Relaxed crystal structures

IrAgIn4 (I4/mcm), relaxed in r2SCAN:
{"group": "I4/mcm", "cell": {"a": 6.678, "c": 11.407}, "sites": [["Ir", "4a", 0, 0, 0.25], ["Ag", "4c", 0, 0, 0], ["In", "16l", 0.1619, 0.6619, 0.137]]}

BaPtIn4 (Cmcm), relaxed in r2SCAN:
{"group": "Cmcm", "cell": {"a": 4.685, "b": 17.762, "c": 7.476}, "sites": [["Ba", "4c", 0, 0.1209, 0.25], ["Pt", "4c", 0, 0.7771, 0.25], ["In", "8f", 0, 0.3117, 0.0509], ["In", "4c", 0, 0.9276, 0.25], ["In", "4b", 0, 0.5, 0]]}

LaRhIn4 (Pmma), relaxed in r2SCAN:
{"group": "Pmma", "cell": {"a": 8.466, "b": 4.451, "c": 7.479}, "sites": [["La", "2e", 0.25, 0, 0.3874], ["Rh", "2e", 0.25, 0, 0.7981], ["In", "2a", 0, 0, 0], ["In", "2f", 0.25, 0.5, 0.0564], ["In", "4j", 0.0655, 0.5, 0.6867]]}

BaLaIn4 (Pmma), relaxed in r2SCAN:
{"group": "Pmma", "cell": {"a": 5.024, "b": 8.277, "c": 8.799}, "sites": [["La", "2e", 0.25, 0, 0.3027], ["Ba", "2f", 0.25, 0.5, 0.2066], ["In", "4k", 0.25, 0.1805, 0.9109], ["In", "4k", 0.25, 0.2957, 0.5878]]}

LaPtIn4 (Pmma), relaxed in r2SCAN:
{"group": "Pmma", "cell": {"a": 8.379, "b": 4.46, "c": 7.762}, "sites": [["La", "2e", 0.25, 0, 0.3657], ["Pt", "2e", 0.25, 0, 0.7693], ["In", "2a", 0, 0, 0], ["In", "2f", 0.25, 0.5, 0.0479], ["In", "4j", 0.0617, 0.5, 0.6798]]}

LaPtIn4 (P4/mmm), relaxed in r2SCAN:
{"group": "P4/mmm", "cell": {"a": 4.747, "c": 12.784}, "sites": [["La", "2g", 0, 0, 0.191], ["Pt", "1b", 0, 0, 0.5], ["Pt", "1d", 0.5, 0.5, 0.5], ["In", "2f", 0, 0.5, 0], ["In", "2h", 0.5, 0.5, 0.1814], ["In", "4i", 0, 0.5, 0.3769]]}
